Relaxed structures: Be3Zr on amorphous HfO2

The learned potential PET-MAD made the oxide and the electrode by melting and quenching. DFT then relaxed the atoms toward forces of 0.1 eV/Å.

A periodic stack of oxide and electrode (Be77Hf42O84Zr25), relaxed in r2SCAN:
228
Lattice="10.5 0 0 0 10.5 0 0 0 26.9223" pbc="T T T"
O 8.798 2.663 0.187
Hf 3.923 5.428 0.249
Hf 5.289 10.345 0.266
O 7.062 8.819 0.794
O 1.194 1.82 0.852
Hf 6.912 6.678 1.039
O 0.1 7.349 1.199
O 0.6 4.341 1.532
O 3.369 3.91 1.645
O 5.55 5.338 1.62
O 4.588 9.077 1.624
O 8.927 0.296 1.733
O 3.206 6.53 1.822
O 5.962 0.793 2.029
O 1.859 9.374 2.007
Hf 10.418 9.21 2.08
O 8.492 6.085 2.321
Hf 1.863 2.904 2.524
Hf 10.463 5.863 2.628
Hf 6.808 9.36 2.743
O 6.49 7.412 2.993
Hf 3.28 8.321 2.969
Hf 4.251 5.071 3.224
O 8.754 8.531 3.412
O 2.802 1.326 3.467
Hf 9.027 1.45 3.495
Hf 4.817 1.355 3.586
O 0.126 2.724 3.62
O 1.081 7.192 3.68
O 5.168 3.337 3.831
O 10.494 10.359 3.811
O 5.083 9.769 4.022
O 2.474 4.287 4.078
O 7.633 0.083 4.303
O 7.924 2.875 4.326
O 4.13 6.795 4.289
O 9.601 5.252 4.447
Hf 7.986 6.674 4.358
O 2.394 9.188 4.764
O 6.493 5.412 5.016
Hf 1.521 0.497 5.184
O 5.591 1.442 5.45
Hf 9.138 9.582 5.397
Hf 9.673 3.495 5.53
O 9.831 1.36 5.552
Hf 6.331 3.398 5.697
O 9.532 7.605 5.652
Hf 1.215 7.685 5.672
O 6.865 7.848 5.829
Hf 5.949 9.931 5.931
O 2.574 2.007 6.034
Hf 2.607 4.087 6.205
Hf 5.08 6.621 6.183
O 0.476 9.59 6.348
O 4.624 4.41 6.414
O 2.537 6.277 6.377
O 4.533 8.606 6.489
O 8.119 3.818 6.738
O 0.663 3.94 6.777
O 7.802 9.966 6.913
Be 2.814 1.589 7.563
Be 7.182 0.2 8.194
Zr 7.641 7.953 8.203
Be 8.283 3.736 8.285
Be 10.354 6.877 8.379
Zr 0.985 9.502 8.416
Be 5.149 1.219 8.464
Zr 2.423 6.642 8.51
Zr 4.273 9.153 8.466
Zr 0.994 3.794 9.001
Zr 4.146 3.97 9.002
Be 5.394 6.512 9.007
Be 6.742 2.451 9.139
Be 8.666 1.47 9.204
Be 8.848 5.762 9.519
Be 0.222 1.276 9.619
Be 6.726 4.651 9.701
Be 9.103 9.868 9.688
Be 9.799 7.848 10.127
Zr 2.959 1.078 10.154
Be 0.388 5.969 10.292
Be 5.879 8.14 10.292
Be 2.56 9.071 10.284
Be 3.924 7.292 10.615
Be 7.109 6.446 10.657
Zr 6.768 0.119 10.761
Zr 8.835 3.418 10.853
Be 7.896 8.338 10.939
Be 2.608 5.481 11.027
Be 0.788 10.27 11
Be 5.101 5.571 11.065
Be 9.382 0.828 11.233
Be 2.643 3.364 11.26
Be 0.763 2.26 11.413
Be 4.292 9.231 11.422
Zr 5.516 2.65 11.504
Be 0.618 4.498 11.717
Be 9.552 9.262 11.786
Zr 1.367 7.843 12.028
Be 6.868 4.903 12.285
Be 2.482 10.168 12.414
Zr 9.106 6.465 12.479
Be 8.098 1.662 12.648
Be 3.673 6.716 12.641
Be 4.486 0.372 12.773
Zr 6.079 7.704 12.862
Be 2.859 1.776 12.968
Be 1.504 3.297 13.21
Be 1.693 5.521 13.171
Zr 4.088 4.233 13.278
Be 8.216 9.965 13.323
Be 6.439 0.758 13.388
Zr 0.208 0.716 13.484
Be 3.619 8.755 13.52
Be 6.988 3.15 13.731
Be 9.913 8.593 13.859
Zr 9.694 3.969 14.186
Be 3.05 0.168 14.476
Be 0.543 6.908 14.478
Be 5.173 9.815 14.467
Be 1.583 8.963 14.553
Be 7.867 8.265 14.723
Be 8.009 1.492 14.793
Be 2.002 4.456 14.879
Zr 6.27 5.466 15.026
Be 7.024 10.096 15.241
Zr 3.265 6.725 15.282
Zr 5.192 1.756 15.39
Be 5.839 8.101 15.598
Zr 1.833 2.135 15.777
Be 3.992 4.102 15.81
Be 3.773 9.28 15.921
Be 9.634 2.075 15.991
Zr 9.655 9.944 16.038
Be 0.883 5.657 16.083
Zr 8.946 6.497 16.142
Be 1.766 10.017 16.445
Be 0.883 7.803 16.692
Zr 7.545 3.572 16.803
Be 10.37 3.9 16.844
Be 7.582 0.883 16.91
Be 5.597 9.922 16.913
Be 2.354 4.573 17.014
Be 7.484 8.762 16.986
Be 3.589 0.548 17.154
Be 6.526 6.53 17.444
Be 4.686 7.688 17.417
Be 4.617 5.286 17.487
Be 3.742 2.892 17.657
Be 2.729 8.702 17.833
Be 2.789 6.515 17.914
Be 5.651 1.434 18.071
Be 1.556 0.801 18.188
Be 9.43 7.983 18.179
Be 1.504 3.071 18.251
Be 0.496 9.443 18.274
Be 8.605 9.901 18.505
Zr 0.401 5.68 18.646
Zr 9.709 1.81 18.671
Be 6.3 8.441 18.769
Be 2.995 4.66 19.067
Be 4.618 6.608 19.298
O 5.769 1.371 19.703
O 8.493 0.14 19.93
Hf 4.338 2.703 20.198
O 6.328 8.727 20.303
O 3.072 4.381 20.713
O 0.251 5.026 20.655
Hf 1.266 3.2 20.767
O 4.79 6.649 20.841
Hf 10.351 10.129 20.834
Hf 6.699 0.095 20.915
O 10.31 1.78 21.014
O 7.494 6.155 20.983
O 2.92 1.759 21.243
O 1.731 9.678 21.535
O 5.468 3.812 21.602
Hf 9.28 5.874 21.711
O 10.022 8.128 21.819
Hf 6.424 7.456 21.937
Hf 4.104 5.339 22.237
O 7.439 1.42 22.282
O 8.782 3.894 22.314
O 5.111 0.17 22.365
Hf 3.162 0.191 22.608
Hf 1.461 7.925 22.624
O 2.338 6.136 22.739
O 7.263 9.29 22.72
Hf 6.938 3.288 22.838
O 9.848 0.083 22.89
O 1.032 3.237 22.912
Hf 9.825 2.136 23.293
O 3.213 8.746 23.347
O 10.465 6.027 23.424
O 5.105 6.789 23.434
O 8.079 6.897 23.354
O 3.512 4.09 23.784
Hf 9.108 8.715 23.769
Hf 6.641 0.381 24.121
O 5.57 2.202 24.183
Hf 1.485 4.8 24.207
O 0.666 8.547 24.289
O 2.667 0.999 24.378
O 7.14 4.51 24.412
O 8.075 2.089 24.505
O 9.966 3.814 24.773
Hf 8.893 5.691 24.93
Hf 4.145 7.881 25.006
O 8.247 9.995 25.056
Hf 3.836 2.635 25.167
O 5.324 9.594 25.207
O 0.079 1.39 25.46
O 2.725 6.401 25.606
O 9.284 7.574 25.558
O 2.117 3.573 25.845
Hf 7.062 3.31 26.045
O 0.346 5.588 26.005
O 2.56 8.956 26.098
Hf 0.798 7.619 26.219
Hf 1.79 0.354 26.301
O 5.06 3.768 26.348
O 6.765 1.111 26.376
O 5.237 6.87 26.468
Hf 8.914 0.652 26.586
O 3.727 1.069 26.731
Hf 0.21 3.385 26.674
O 7.821 5.233 26.682
O 0.066 9.714 26.917

A periodic stack of oxide and electrode (Be77Hf42O84Zr25), relaxed in r2SCAN:
228
Lattice="10.5 0 0 0 10.5 0 0 0 26.3409" pbc="T T T"
O 0.586 0.748 0.008
O 4.591 1.164 0.102
Hf 7.456 0.189 0.218
Hf 5.336 3.171 0.155
O 9.159 8.218 0.232
O 6.563 8.889 0.15
O 6.998 2.072 0.75
O 0.907 5.769 1.004
Hf 2.389 7.443 1.007
O 3.721 9.161 1.1
O 8.973 0.146 1.552
O 2.386 1.031 1.616
O 4.04 3.156 1.715
O 9.347 3.126 1.821
O 6.199 4.256 1.81
O 4.121 6.629 1.775
O 6.853 6.887 1.757
Hf 5.416 8.356 1.841
Hf 0.362 1.497 1.864
Hf 4.36 1.057 2.135
O 6.17 10.302 2.131
Hf 9.832 8.736 2.186
O 1.244 8.169 2.402
Hf 10.258 4.871 2.54
O 9.327 6.704 2.562
Hf 7.509 3.036 2.716
O 1.122 3.248 2.834
Hf 4.411 4.869 2.841
O 0.415 0.014 3.212
O 5.785 1.88 3.526
O 8.345 8.773 3.539
O 2.594 5.488 3.667
Hf 7.569 6.708 3.733
O 3.768 10.435 3.71
O 8.338 4.634 3.754
O 5.899 8.226 3.901
Hf 7.228 10.441 3.973
O 8.338 1.635 4.161
O 5.775 5.467 4.195
O 3.991 3.553 4.502
O 0.279 5.286 4.48
Hf 1.881 9.96 4.56
Hf 1.843 3.598 4.665
O 3.008 8.169 4.837
O 2.349 1.653 4.887
O 0.477 8.259 5.012
Hf 4.403 1.507 5.229
Hf 1.718 6.643 5.162
O 5.861 0.014 5.371
O 10.482 3.101 5.556
Hf 4.794 8.749 5.623
O 8.405 6.799 5.656
O 8.327 10.079 5.873
O 0.542 0.09 6.003
Hf 9.492 1.397 5.951
Hf 4.944 4.747 6.011
Hf 9.259 4.779 6.062
O 2.674 5.042 6.245
O 4.968 6.785 6.316
O 3.513 10.31 6.327
O 7.059 4.586 6.494
Hf 9.555 8.494 6.47
O 5.137 2.714 6.627
O 0.326 6.184 6.909
Be 7.691 10.216 7.418
Be 0.983 0.119 7.478
Zr 7.196 6.359 7.755
Be 4.565 7.09 7.806
Be 6.164 8.759 8.036
Zr 6.605 3.046 8.139
Be 9.098 2.282 8.257
Zr 2.026 5.549 8.289
Be 10.009 6.529 8.311
Zr 3.441 10.265 8.468
Be 9.737 0.185 8.595
Be 0.72 8.791 8.74
Be 9.228 4.356 8.774
Be 4.986 5.324 9.138
Be 2.639 7.851 9.139
Be 7.858 0.878 9.196
Be 6.109 10.371 9.211
Zr 1.226 2.087 9.277
Zr 8.443 8.548 9.552
Be 3.436 3.871 9.724
Be 7.295 4.876 9.844
Zr 5.04 7.925 10.123
Be 4.037 1.911 10.156
Be 9.084 5.984 10.158
Be 6.144 1.635 10.436
Be 9.413 0.433 10.62
Be 0.773 10.037 10.645
Zr 8.532 2.751 10.808
Be 2.794 9.217 10.843
Be 3.28 5.748 10.883
Be 4.848 10.477 10.87
Zr 0.718 4.392 11.035
Be 7.417 0.022 11.102
Be 7.001 6.526 11.075
Zr 0.856 7.314 11.162
Be 2.533 0.832 11.404
Zr 5.598 4.004 11.515
Be 2.977 3.108 11.674
Be 0.375 1.518 11.798
Be 8.338 4.971 11.815
Be 9.478 9.228 11.868
Be 8.795 7.119 12.005
Be 3.373 7.675 12.24
Be 4.269 1.568 12.367
Be 5.091 6.447 12.489
Be 6.064 0.668 12.64
Be 4.093 9.714 12.585
Zr 6.669 8.664 12.83
Be 9.891 3.079 13.056
Be 7.124 5.862 13.19
Zr 1.501 9.618 13.263
Zr 8.69 0.818 13.383
Be 4.087 3.246 13.519
Be 7.767 3.707 13.602
Zr 2.74 5.524 13.681
Be 9.56 8.289 13.709
Zr 1.8 2.375 13.918
Be 5.918 2.357 13.93
Zr 9.927 5.523 13.917
Be 5.563 4.563 14.211
Be 4.027 8.139 14.241
Be 5.75 6.729 14.499
Be 7.854 7.192 14.694
Be 0.806 7.557 14.821
Be 6.734 0.233 14.985
Zr 4.193 0.351 14.985
Be 0.023 1.161 15.047
Be 8.17 9.261 15.03
Be 9.45 3 15.199
Be 10.294 9.595 15.306
Be 7.24 5.214 15.378
Be 4.439 3.06 15.543
Be 6.136 8.609 15.574
Be 0.77 3.988 15.832
Be 2.222 8.85 15.78
Be 1.692 0.411 15.851
Be 9.418 7.751 15.91
Be 8.823 0.605 16.02
Be 2.77 4.185 16.001
Be 1.455 6.003 16.123
Zr 6.996 2.492 16.381
Be 4.256 8.515 16.492
Be 2.687 2.076 16.694
Zr 4.793 5.862 16.673
Be 7.334 6.997 16.735
Zr 9.471 5.378 16.932
Be 5.75 10.257 16.971
Be 4.671 1.628 17.212
Be 2.65 7.341 17.292
Be 0.604 7.844 17.261
Be 0.35 10.01 17.322
Zr 0.007 2.154 17.618
Be 4.018 3.564 17.577
Be 7.014 4.841 17.607
Be 5.936 8.318 17.755
Zr 8.236 9.303 17.853
Zr 2.925 9.976 18.047
Be 5.772 3.075 18.53
Zr 1.783 4.827 18.544
Be 4.337 7.414 18.746
Be 6.841 6.688 18.826
Be 4.85 5.167 19.015
O 9.255 2.399 19.362
O 1.498 2.819 19.509
Hf 3.43 2.052 19.675
O 7.634 10.081 19.711
Hf 8.512 4.658 19.809
O 4.019 0.122 19.853
Hf 7.463 1.607 20.018
O 5.455 2.579 19.984
O 4.228 7.973 20.237
O 7.532 6.426 20.286
Hf 5.661 9.5 20.309
O 4.91 5.204 20.532
O 1.954 5.603 20.591
O 0.884 0.285 20.739
O 10.184 4.295 20.948
Hf 0.097 2.141 20.952
O 7.417 3.526 21.098
O 9.865 7.41 21.12
Hf 3.567 6.487 21.383
O 6.322 0.743 21.6
O 8.883 1.3 21.672
Hf 0.324 9.181 21.689
O 3.619 2.526 21.814
Hf 5.445 3.672 21.772
Hf 0.401 5.856 21.975
Hf 7.972 7.326 22.107
O 1.811 7.729 22.083
O 6.232 8.523 22.14
O 9.002 9.128 22.647
O 3.834 4.81 22.748
O 0.84 2.386 22.809
O 8.925 5.645 22.808
O 6.299 5.472 23.014
Hf 7.5 1.208 23.205
O 4.087 7.318 23.262
O 6.333 2.864 23.528
Hf 2.637 3.183 23.46
O 1.357 4.884 23.498
O 0.814 9.698 23.61
O 8.821 2.697 24.038
Hf 7.812 4.429 24.015
Hf 2.289 8.091 24.115
O 0.265 7.157 24.184
Hf 5.619 8.763 24.178
O 7.769 7.796 24.311
Hf 4.691 5.593 24.435
O 6.473 0.055 24.51
O 2.322 1.553 24.643
Hf 0.104 1.758 24.646
Hf 9.643 8.838 24.635
O 3.743 9.491 24.581
O 8.929 0.306 24.944
O 3.926 3.811 25.116
Hf 0.533 5.399 25.382
O 2.643 6.458 25.391
O 5.496 7.139 25.428
O 8.93 5.456 25.548
O 0.508 3.435 25.575
O 6.405 4.807 25.552
O 1.582 8.809 25.971
Hf 2.668 0.179 26.067
Hf 7.472 6.855 26.176

A periodic stack of oxide and electrode (Be77Hf42O84Zr25), relaxed in r2SCAN:
228
Lattice="10.5 0 0 0 10.5 0 0 0 25.6213" pbc="T T T"
O 1.43 0.668 0.111
O 6.525 0.706 0.082
Hf 1.133 4.265 0.316
Hf 6.099 9.315 0.671
O 7.432 5.362 0.987
O 2.107 6.089 1.002
O 7.876 2.599 1.119
O 10.114 5.582 1.12
O 4.246 10.264 1.133
O 4.722 2.482 1.194
O 7.364 7.797 1.169
O 10.428 2.819 1.309
O 4.647 6.102 1.333
O 2.13 8.809 1.299
Hf 0.013 0.695 1.543
O 2.422 3.782 1.87
Hf 0.681 7.381 1.909
O 10.03 9.128 1.907
Hf 8.793 4.189 1.988
Hf 6.406 1.5 2.068
O 7.341 10.211 2.274
Hf 6.342 6.573 2.471
O 5.202 8.407 2.507
O 1.783 0.678 2.739
Hf 3.311 2.235 2.784
Hf 3.444 9.279 2.787
Hf 3.358 5.468 2.874
O 4.762 0.847 3.343
O 2.345 7.458 3.308
O 7.344 4.959 3.426
O 9.695 0.719 3.615
O 4.405 3.712 3.627
O 10.183 6.93 3.593
Hf 8.709 9.222 3.585
O 7.155 2.369 3.727
O 9.703 4.238 3.844
O 7.651 7.521 3.847
O 4.937 6.129 4.062
O 1.922 5.21 4.313
O 2.333 2.313 4.736
O 0.307 9.112 4.675
O 3.056 9.878 4.742
Hf 1.185 0.454 4.844
Hf 6.113 3.968 4.887
Hf 8.633 5.962 4.855
O 7.307 10.255 4.91
Hf 5.149 0.107 5.242
Hf 0.703 3.917 5.168
Hf 1.198 7.167 5.165
Hf 8.389 1.545 5.251
O 10.45 1.969 5.721
O 5.532 2.143 5.817
O 6.858 5.713 5.843
O 7.997 3.46 5.885
O 10.393 5.681 6.002
O 5.295 8.701 5.951
Hf 5.092 6.71 6.215
O 2.964 7.091 6.211
Be 10.186 9.082 6.193
O 4.644 4.554 6.45
Hf 3.57 2.735 6.546
O 3.948 0.599 6.817
O 1.855 3.969 6.85
Zr 7.297 9.246 6.963
Be 10.491 1.35 7.235
Be 8.012 3.118 7.409
Zr 3.377 9.045 7.44
Be 0.99 9.95 7.757
Be 8.342 1.126 7.925
Zr 9.908 7.094 7.945
Zr 5.779 1.268 8.03
Zr 2.889 5.531 8.002
Be 9.476 9.982 8.084
Be 1.538 3.104 8.197
Be 2.267 1.155 8.449
Zr 5.84 4.577 8.567
Be 6.875 7.221 8.789
Be 8.701 4.606 8.851
Be 4.766 7.214 8.936
Be 3.607 2.835 9.123
Be 5.793 9.204 9.288
Be 7.608 2.702 9.486
Be 8.435 8.539 9.499
Be 3.976 0.088 9.555
Be 7.62 0.086 9.629
Be 1.724 7.513 9.641
Be 0.142 9.16 9.578
Be 2.052 9.974 9.638
Zr 10.296 1.613 9.836
Zr 0.559 4.949 9.993
Be 8.101 6.182 10.189
Be 5.411 2.492 10.405
Be 3.315 6.122 10.482
Be 4.217 4.255 10.671
Be 5.735 6.257 10.681
Be 5.586 0.246 10.767
Be 8.61 4.08 10.936
Be 9.194 9.968 11.028
Be 6.49 4.124 11.319
Zr 3.74 8.639 11.272
Zr 10.063 7.561 11.55
Be 0.879 9.97 11.471
Zr 3.114 1.378 11.557
Zr 7.051 8.575 11.824
Zr 7.479 1.55 12.025
Be 2.09 6.744 12.045
Be 10.033 3.22 12.161
Be 7.604 5.884 12.273
Zr 2.007 4.181 12.42
Be 9.768 5.217 12.415
Be 4.246 5.819 12.373
Be 0.442 1.48 12.458
Be 4.721 3.417 12.577
Be 5.104 0.035 12.941
Be 8.254 3.922 13.094
Be 1.42 8.517 13.13
Be 1.648 0.116 13.311
Be 6.388 4.569 13.518
Be 5.865 6.621 13.639
Be 5.071 8.552 13.602
Be 3.28 9.523 13.595
Zr 9.645 10 13.592
Be 0.679 6.234 13.677
Be 9.301 2.137 13.872
Be 3.383 0.941 14.248
Be 10.284 4.193 14.163
Be 6.876 10.064 14.159
Be 4.506 4.793 14.349
Be 3.363 2.997 14.354
Zr 3.071 7.064 14.596
Zr 5.869 2.093 14.653
Zr 8.33 6.282 14.76
Be 2.016 4.533 14.903
Be 0.149 7.918 15.023
Be 1.654 9.5 15.025
Zr 1.101 1.932 15.195
Be 8.244 3.38 15.279
Be 6.244 8.221 15.294
Be 4.614 9.973 15.27
Be 8.33 0.929 15.519
Be 6.361 4.483 15.708
Be 8.36 9.075 15.651
Be 0.793 5.959 15.755
Be 5.407 6.313 15.76
Be 3.681 1.768 16.207
Be 9.896 4.431 16.201
Be 6.4 10.176 16.316
Be 1.554 8.037 16.711
Be 2.676 10.359 16.658
Be 1.3 4.083 16.889
Zr 3.906 4.373 16.957
Be 8.033 4.479 17.035
Zr -0.001 9.999 17.001
Be 7.272 8.333 17.236
Be 4.593 0.23 17.36
Zr 4.153 8.084 17.412
Be 8.07 10.468 17.411
Zr 6.431 2.25 17.564
Be 6.722 6.228 17.6
Zr 9.634 6.885 17.615
Be 1.796 2.047 17.748
Be 1.941 6.084 17.665
Zr 9.608 2.454 17.961
Be 6.233 9.868 18.408
O 4.808 4.007 18.783
O 0.959 6.182 18.992
O 0.344 9.959 19.061
O 1.244 2.204 19.25
O 6.808 5.968 19.233
O 9.745 3.933 19.591
O 9.421 7.706 19.565
Hf 1.156 8.168 19.553
O 6.609 2.461 19.686
Hf 1.243 4.285 19.664
Hf 4.694 5.983 19.839
Hf 7.813 4.247 19.946
O 3.36 7.678 19.853
Hf 7.434 7.93 19.909
Hf 4.222 9.671 19.935
O 6.407 9.92 20.031
O 9.171 1.265 20.122
O 3.668 1.159 20.271
Hf 0.541 0.747 20.598
Hf 4.717 2.934 20.573
O 3.163 4.545 20.695
O 2.101 9.656 20.855
O 5.742 7.325 21.085
Hf 7.411 1.119 21.187
O 5.824 4.607 21.238
O 8.442 5.649 21.512
O 0.808 4.674 21.696
O 0.758 7.467 21.741
O 5.532 1.414 21.826
O 7.893 3.069 21.768
O 7.724 8.729 21.977
O 1.615 1.826 22.084
O 4.326 9.32 22.203
O 10.227 0.042 22.434
Hf 3.503 0.884 22.388
Hf 2.404 8.257 22.515
O 3.903 2.99 22.662
Hf 10.121 5.981 22.732
Hf 2.529 4.518 22.837
Hf 7.132 4.601 22.843
O 3.419 6.461 22.9
Hf 5.922 8.167 22.905
O 7.71 0.651 23.154
O 2.121 10.157 23.403
Hf 8.911 9.485 23.517
O 6.373 6.361 23.814
Hf 0.658 1.405 23.902
O 8.699 5.144 24.049
O 9.69 2.663 24.108
O 1.076 5.38 24.142
O 9.531 7.599 24.082
O 6.433 3.214 24.243
O 4.045 0.92 24.362
O 1.939 2.958 24.513
O 2.177 7.985 24.526
O 7.193 8.757 24.514
O 3.745 4.655 24.726
Hf 7.98 1.864 24.757
Hf 4.545 2.788 24.826
O 4.7 8.348 24.924
Hf 7.939 6.716 25.135
O 9.448 0.288 25.192
Hf 3.557 6.586 25.186
Hf 2.894 9.81 25.295

A periodic stack of oxide and electrode (Be77Hf42O84Zr25), relaxed in r2SCAN:
228
Lattice="10.5 0 0 0 10.5 0 0 0 26.4199" pbc="T T T"
Hf 6.026 4.337 0.013
Hf 3.239 1.997 0.073
O 4.533 0.398 0.15
O 9.266 8.981 0.188
Hf 7.906 7.209 0.296
O 1.292 1.452 0.492
Hf 3.913 7.214 0.577
O 9.244 3.222 0.828
O 7.037 10.494 0.832
O 6.245 2.809 1.344
O 2.162 6.418 1.288
O 5.839 7.752 1.298
O 7.431 5.449 1.423
O 9.854 6.669 1.433
O 3.534 3.287 1.53
O 1.02 9.478 1.505
Hf 8.002 1.711 1.573
O 4.695 5.45 1.583
O 3.549 8.853 1.789
Hf 5.381 9.945 1.905
Hf 9.71 8.839 2.21
Hf 9.468 4.65 2.305
O 9.126 0.244 2.556
O 0.886 4.246 2.6
O 3.826 0.792 2.705
Hf 2.821 5.031 2.722
O 7.97 7.889 2.773
Hf 6.047 6.12 2.953
Hf 2.291 10.048 3
O 6.436 0.979 3.107
Hf 5.024 2.578 3.105
O 8.594 2.903 3.191
O 6.239 4.25 3.704
O 4.064 6.492 3.733
O 1.102 1.146 3.823
O 5.47 9.235 3.888
O 3.374 3.466 3.966
O 8.846 5.626 4.047
O 0.065 9.095 4.034
Hf 9.633 0.67 4.48
Hf 1.49 3.013 4.675
O 2.647 8.99 4.708
Hf 8.118 7.648 4.777
O 1.675 5.069 4.886
O 6.32 6.847 4.984
O 8.141 9.672 5.045
Hf 7.887 3.619 5.063
Hf 6.339 0.256 5.222
O 5.32 2.042 5.157
Hf 4.422 8.014 5.188
O 10.083 3.451 5.274
O 8.108 1.588 5.523
Hf 10.362 5.491 6
Hf 0.951 8.733 5.978
O 9.601 7.556 6.106
O 0.146 0.201 6.239
Be 5.344 3.119 6.279
O 1.542 6.878 6.428
O 5.297 9.429 6.409
O 2.214 2.905 6.484
O 8.298 5.109 6.458
Hf 2.783 4.984 6.818
O 4.252 6.642 6.772
Zr 6.134 5.383 7.065
Be 1.073 0.298 7.604
Zr 8.933 0.386 7.649
Be 9.017 7.951 7.621
Be 1.918 2.624 8.036
Be 8.67 4.781 8.013
Be 1.261 7.035 7.962
Be 4.632 3.667 8.326
Be 3.865 7.009 8.281
Be 3.063 0.678 8.461
Be 0.484 4.823 8.493
Zr 5.427 9.916 8.513
Zr 6.843 2.332 8.568
Be 2.29 9.064 8.588
Be 0.136 8.796 8.814
Be 9.889 2.729 8.863
Be 7.494 6.693 9.003
Be 9.768 6.62 9.112
Be 2.822 4.268 9.28
Be 7.056 4.671 9.409
Be 3.853 8.257 9.865
Zr 8.125 9.073 9.961
Zr 0.872 0.787 10.051
Be 1.071 3.61 10.227
Be 5.848 7.814 10.229
Be 3.353 10.209 10.244
Zr 1.735 6.564 10.301
Be 8.665 1.559 10.359
Zr 4.17 2.101 10.519
Zr 4.913 5.378 10.459
Be 6.583 0.832 10.913
Zr 9.154 4.412 10.856
Be 6.875 3.062 11.029
Be 0.029 8.831 11.016
Be 7.487 6.54 11.082
Be 9.685 6.948 11.204
Be 2.704 4.221 11.406
Be 2.122 9.001 11.438
Be 5.104 9.577 11.353
Be 9.258 0.083 11.771
Be 3.835 7.648 11.761
Be 2.755 0.536 12.303
Be 0.853 4.994 12.278
Be 8.831 8.496 12.407
Be 7.967 1.673 12.531
Be 6.929 4.91 12.514
Zr 0.292 2.353 12.586
Be 2.894 5.946 12.591
Be 0.728 10.13 12.639
Be 4.79 4.818 12.934
Be 8.618 6.377 12.91
Be 7.27 9.977 12.9
Be 6.005 2.807 13.027
Be 5.158 0.654 13.071
Zr 6.002 7.335 13.182
Zr 0.662 7.456 13.377
Zr 3.314 2.888 13.696
Be 8.042 3.454 13.805
Be 9.377 0.226 13.855
Be 9.935 4.684 13.96
Zr 3.468 8.902 14.11
Be 1.631 5.207 14.254
Be 3.753 6.009 14.465
Be 7.88 5.572 14.682
Be 5.95 9.477 14.861
Zr 1.407 0.64 15.006
Be 9.672 2.248 15.01
Zr 8.427 8.28 14.981
Be 1.048 3.322 15.085
Zr 7.157 1.285 15.211
Be 4.305 0.941 15.263
Zr 5.57 4.212 15.406
Be 2.25 6.991 15.61
Be 0.615 8.586 15.852
Be 9.483 0.116 16.015
Be 8.352 3.77 16.025
Be 2.635 4.766 16.026
Be 2.805 2.515 16.222
Zr 5.194 7.261 16.327
Zr 10.321 5.974 16.5
Be 7.465 5.618 16.698
Be 4.852 9.861 16.708
Be 2.657 8.824 16.808
Be 7.223 9.547 16.949
Be 4.762 2.249 16.972
Be 9.466 8.923 17.338
Be 0.75 10.183 17.312
Zr 0.203 2.425 17.48
Be 6.76 2.816 17.459
Be 7.919 7.421 17.578
Be 6.1 0.79 17.708
Be 8.214 0.967 17.672
Be 2.511 6.428 17.702
Zr 3.038 0.728 18.304
Be 0.885 8.247 18.304
Be 8.666 4.797 18.366
Zr 3.057 3.794 18.467
Zr 5.917 5.025 18.7
O 9.178 1.57 18.779
Be 0.576 5.392 18.796
Be 6.077 9.392 18.778
Be 5.333 2.384 19.068
Hf 10.368 0.09 19.753
O 7.956 4.437 19.825
O 0.725 8.726 19.864
Hf 7.745 2.244 20.193
O 0.439 5.42 20.315
O 5.988 9.141 20.321
O 3.269 0.321 20.577
O 5.73 2.08 20.619
O 2.518 4.024 20.555
O 5.732 5.915 20.651
O 8.546 7.63 20.84
O 8.483 0.172 20.852
Hf 0.002 7.26 20.925
Hf 3.738 2.35 21.103
O 9.764 2.608 21.123
O 3.082 7.477 21.076
Hf 3.773 5.553 21.176
Hf 4.141 9.145 21.225
Hf 7.595 5.745 21.431
O 0.492 0.227 21.734
Hf 0.649 4.003 21.739
Hf 7.432 9.089 21.836
O 7.528 2.005 22.389
O 1.918 2.491 22.389
O 9.498 5.37 22.424
O 4.431 3.854 22.562
Hf 9.41 1.252 22.678
O 2.036 5.3 22.743
O 0.599 7.754 22.677
O 7.201 7.233 22.832
O 7.013 4.591 22.947
O 5.551 9.126 22.889
Hf 2.004 0.638 23.043
O 3.03 9.329 22.993
O 4.2 1.206 23.056
O 4.203 6.451 23.121
O 8.452 10.014 23.414
Hf 6.07 2.704 23.543
Hf 2.304 7.457 23.524
O 9.758 3.087 23.815
O 0.331 0.838 24.246
Hf 5.757 7.121 24.223
Hf 3.324 4.554 24.277
Hf 8.711 4.934 24.279
Hf 4.554 10.235 24.532
O 6.315 0.83 24.593
O 2.604 0.324 25.031
O 7.296 3.417 25.118
O 2.271 6.132 25.113
O 4.672 3.127 25.246
O 2.091 3.219 25.211
O 9.266 6.783 25.193
O 4.204 8.252 25.201
O 1.231 8.384 25.261
O 7.049 5.9 25.371
O 6.884 8.471 25.374
Hf 7.811 10.238 25.375
O 4.673 5.667 25.507
O 10.432 4.737 25.644
Hf 0.07 2.716 25.703
Hf 0.656 10.183 26.002
O 9.25 1.003 26.13
Hf 0.581 6.59 26.151
